Relaxed surfaces of LaTlO3 (P63cm)

Miller indices refer to the conventional cell with roughly a = 6.8 Å, c = 12.9 Å. A slab's termination, or an adsorbate's site, needn't be the most stable one. Unless it was free, the lattice is the bulk crystal's, which may come from another functional.

A (11-20) slab (24 La, 72 O and 24 Tl atoms), relaxed in r2SCAN:
120
Lattice="11.7706 0 0 0 12.4481 0 0 0 28.3981" pbc="T T F"
O 0 1.939 7.874
O 4.028 2.046 8.036
O 7.743 2.046 8.036
O 3.799 10.436 8.003
O 7.972 10.436 8.003
Tl 3.918 0.014 8.114
Tl 7.852 0.014 8.114
O 0 10.333 8.132
Tl 0 12.356 8.103
La 5.885 3.249 9.139
La 1.932 2.8 9.168
La 9.839 2.8 9.168
O 1.967 6.718 9.247
O 9.804 6.718 9.247
La 1.988 9.197 9.167
La 9.783 9.197 9.167
La 5.885 9.682 9.198
O 1.954 0.279 9.29
O 9.816 0.279 9.29
O 5.885 5.665 9.272
O 5.885 12.16 9.302
O 0 4.025 10.004
Tl 0 6.244 10.125
Tl 3.921 6.196 10.135
Tl 7.85 6.196 10.135
O 4.122 8.425 10.13
O 7.649 8.425 10.13
O 3.719 3.983 10.235
O 8.051 3.983 10.235
O 0 8.497 10.352
O 5.885 2.213 11.231
O 2.125 10.254 11.304
O 9.645 10.254 11.304
Tl 5.885 0.023 11.494
O 1.814 2.161 11.464
O 9.957 2.161 11.464
Tl 1.969 12.416 11.479
Tl 9.802 12.416 11.479
O 5.885 10.295 11.558
O 0 5.907 12.414
O 3.923 6.474 12.429
O 7.848 6.474 12.429
O 3.922 0.353 12.533
O 7.849 0.353 12.533
La 3.909 3.004 12.483
La 7.862 3.004 12.483
La 0 3.372 12.487
La 3.937 9.103 12.487
La 7.833 9.103 12.487
La 0 9.5 12.488
O 0 12.045 12.527
O 5.885 4.081 13.481
Tl 1.959 6.224 13.578
Tl 5.885 6.197 13.576
Tl 9.811 6.224 13.578
O 1.848 8.358 13.573
O 9.923 8.358 13.573
O 2.077 4.105 13.736
O 9.694 4.105 13.736
O 5.885 8.324 13.813
O 0 2.1 14.585
O 3.808 10.329 14.662
O 7.962 10.329 14.662
Tl 3.926 0 14.82
Tl 7.845 0 14.82
O 4.038 2.133 14.825
O 7.733 2.133 14.825
Tl 0 12.421 14.822
O 0 10.305 14.917
La 1.948 2.879 15.911
La 9.823 2.879 15.911
La 5.885 3.276 15.91
O 5.885 5.821 15.871
O 1.964 6.577 15.865
O 9.807 6.577 15.865
La 1.976 9.228 15.915
La 9.794 9.228 15.915
La 5.885 9.596 15.912
O 1.963 0.25 15.969
O 9.808 0.25 15.969
O 5.885 12.131 15.984
O 0 4.071 16.84
Tl 0 6.247 16.904
Tl 3.916 6.192 16.919
Tl 7.854 6.192 16.919
O 4.072 8.385 16.934
O 7.699 8.385 16.934
O 3.76 4.03 17.094
O 8.011 4.03 17.094
O 0 8.437 17.167
O 5.885 2.273 18.046
O 2.166 10.207 18.163
O 9.605 10.207 18.163
Tl 5.885 0.02 18.273
O 1.763 2.201 18.269
O 10.007 2.201 18.269
Tl 1.965 12.42 18.263
Tl 9.806 12.42 18.263
O 5.885 10.249 18.394
O 0 5.936 19.097
O 3.931 6.503 19.108
O 7.839 6.503 19.108
O 0 11.889 19.126
O 3.919 0.494 19.151
O 7.852 0.494 19.151
La 3.898 2.973 19.231
La 7.873 2.973 19.231
La 0 3.458 19.2
La 3.953 9.024 19.231
La 7.817 9.024 19.231
La 0 9.473 19.259
O 5.885 4.109 20.266
Tl 5.885 6.132 20.295
Tl 1.967 6.238 20.284
Tl 9.803 6.238 20.284
O 2.086 4.212 20.395
O 9.684 4.212 20.395
O 1.858 8.27 20.362
O 9.913 8.27 20.362
O 5.885 8.163 20.524

A (21-30) slab (30 La, 90 O and 30 Tl atoms), relaxed in r2SCAN with the first 59 atoms held:
150
Lattice="12.4481 0 0 0 17.9799 0 0 0 27.7018" pbc="T T F"
O 2.137 14.442 11.677
O 8.361 4.822 12.222
Tl 6.213 4.707 12.322
O 10.303 10.554 12.269
Tl 12.437 10.7 12.319
O 0.304 16.696 12.32
La 2.936 16.696 12.32
O 6.528 16.696 12.32
La 9.16 16.696 12.32
O 4.079 4.591 12.423
O 2.137 10.844 12.369
O 4.079 0.827 12.908
O 2.137 6.821 12.915
Tl 6.213 0.856 13.059
Tl 12.437 6.85 13.064
La 3.322 12.843 13.062
O 5.866 12.843 13.062
La 9.546 12.843 13.062
O 12.09 12.843 13.062
O 8.361 0.884 13.209
O 10.303 6.879 13.215
O 10.303 3.115 13.701
Tl 12.437 2.999 13.801
O 0.304 8.99 13.803
La 2.936 8.99 13.803
O 6.528 8.99 13.803
La 9.16 8.99 13.803
O 8.361 14.842 13.754
Tl 6.213 14.986 13.804
O 2.137 2.884 13.901
O 4.079 15.131 13.854
O 8.361 11.244 14.447
O 0.304 5.137 14.545
La 2.936 5.137 14.545
O 6.528 5.137 14.545
La 9.16 5.137 14.545
Tl 6.213 11.128 14.546
O 10.303 16.976 14.493
Tl 12.437 17.121 14.544
O 4.079 11.012 14.647
O 2.137 17.265 14.594
O 4.079 7.248 15.132
O 2.137 13.243 15.139
La 3.322 1.284 15.286
O 5.866 1.284 15.286
La 9.546 1.284 15.286
O 12.09 1.284 15.286
Tl 6.213 7.277 15.284
Tl 12.437 13.271 15.289
O 8.361 7.306 15.433
O 10.303 13.3 15.44
O 10.303 9.536 15.925
O 8.361 3.283 15.979
Tl 6.213 3.427 16.028
Tl 12.437 9.42 16.026
O 0.304 15.411 16.028
La 2.936 15.411 16.028
O 6.528 15.411 16.028
La 9.16 15.411 16.028
O 10.402 15.715 7.899
O 2.056 15.993 7.926
Tl 12.446 15.936 8.034
O 1.955 11.971 8.492
Tl 12.368 12.01 8.69
O 5.764 17.72 8.737
O 12.012 0.052 8.759
O 10.343 11.994 8.753
La 3.415 17.835 8.75
La 9.636 17.934 8.765
O 8.261 1.837 9.259
O 10.423 8.253 9.341
Tl 6.23 1.868 9.421
O 4.201 2.098 9.422
O 2.055 8.038 9.427
Tl 0.013 8.15 9.435
La 2.775 14.092 9.419
La 9.232 14.129 9.41
O 6.738 14.099 9.541
O 0.26 14.158 9.497
O 8.499 16.397 9.981
La 2.83 10.301 10.141
Tl 6.237 16.121 10.112
O 10.457 4.16 10.199
Tl 0.028 4.281 10.247
O 2.039 4.483 10.217
O 0.31 10.301 10.184
La 9.189 10.251 10.167
O 3.969 16.04 10.181
O 6.696 10.285 10.288
O 2.234 0.362 10.647
O 4.021 12.374 10.622
Tl 6.244 12.368 10.825
Tl 0.012 0.434 10.85
La 9.632 6.434 10.911
La 3.298 6.459 10.882
O 12.087 6.463 10.938
O 10.247 0.483 11.002
O 5.723 6.485 11.014
O 8.505 12.412 10.97
La 2.994 2.578 11.521
La 9.124 2.584 11.535
O 8.456 8.363 11.527
O 10.267 14.67 11.479
O 0.394 2.456 11.64
O 6.537 2.565 11.623
Tl 6.205 8.549 11.552
O 3.969 8.764 11.571
Tl 12.413 14.567 11.66
O 4.067 3.6 16.095
O 2.211 9.242 16.149
O 0.454 11.506 16.607
O 8.411 17.652 16.633
La 2.915 11.515 16.721
O 6.608 11.486 16.661
La 9.108 11.55 16.704
O 10.193 5.372 16.782
Tl 12.431 5.601 16.782
O 2.233 5.763 16.836
Tl 6.187 17.514 16.751
O 4.005 17.43 16.898
O 4.176 13.567 17.232
O 11.939 7.657 17.327
O 2.29 1.73 17.358
La 3.421 7.696 17.447
O 5.891 7.669 17.423
Tl 6.188 13.627 17.407
Tl 12.422 1.842 17.504
La 9.518 7.681 17.463
O 8.223 13.653 17.569
O 10.172 1.766 17.704
O 0.476 3.871 18.057
O 6.511 3.808 18.175
La 9.021 3.84 18.216
La 2.993 3.888 18.189
O 8.312 9.7 18.192
Tl 6.26 9.817 18.152
O 4.22 9.981 18.194
Tl 12.41 16.1 18.191
O 10.374 16.172 18.162
O 1.999 15.86 18.337
La 2.827 0.075 18.839
La 9.044 0.078 18.849
O 6.649 17.92 18.84
O 0.437 0.245 18.877
Tl 6.235 5.966 18.933
O 8.271 6.102 18.928
O 4.204 5.861 19.036
Tl 6.164 2.013 19.61
O 4.119 2.052 19.587
O 8.216 2.151 19.856

A (10-10) slab (12 La, 36 O and 12 Tl atoms), relaxed in r2SCAN:
60
Lattice="6.7958 0 0 0 12.4481 0 0 0 25.7201" pbc="T T F"
O 4.794 4.222 7.917
O 2.002 10.446 7.917
Tl 2.083 0.02 8.091
O 6.639 0.454 8.053
O 2.287 2.049 8.063
La 6.728 2.836 8.106
Tl 4.712 6.244 8.091
O 0.157 6.678 8.053
O 4.509 8.273 8.063
La 0.068 9.06 8.106
La 3.379 3.312 9.857
O 0.962 3.972 9.855
Tl 1.167 6.187 9.905
La 3.416 9.536 9.857
O 5.834 10.196 9.855
Tl 5.629 12.411 9.905
O 5.475 2.213 9.955
O 3.355 5.838 9.991
O 1.321 8.437 9.955
O 3.441 12.062 9.991
O 2.338 2.117 11.745
O 4.457 8.341 11.745
O 6.767 0.28 11.822
O 0.029 6.504 11.822
La 6.78 2.938 11.89
Tl 4.534 6.205 11.912
La 0.016 9.162 11.89
Tl 2.262 12.429 11.912
O 4.596 4.083 12.028
O 2.2 10.308 12.028
O 1.198 4.083 13.692
O 5.598 10.308 13.692
La 3.382 2.938 13.83
Tl 1.136 6.205 13.808
La 3.414 9.162 13.83
Tl 5.66 12.429 13.808
O 3.369 0.28 13.898
O 3.427 6.504 13.898
O 5.736 2.117 13.975
O 1.06 8.341 13.975
O 6.753 5.838 15.729
O 0.043 12.062 15.729
O 2.077 2.213 15.765
Tl 4.565 6.187 15.815
O 4.719 8.437 15.765
Tl 2.231 12.411 15.815
La 6.777 3.312 15.863
O 4.359 3.972 15.865
La 0.018 9.536 15.863
O 2.436 10.196 15.865
Tl 5.481 0.02 17.629
La 3.33 2.836 17.615
Tl 1.314 6.244 17.629
La 3.465 9.06 17.615
O 3.241 0.454 17.667
O 5.685 2.049 17.657
O 3.554 6.678 17.667
O 1.111 8.273 17.657
O 1.396 4.222 17.803
O 5.4 10.446 17.803
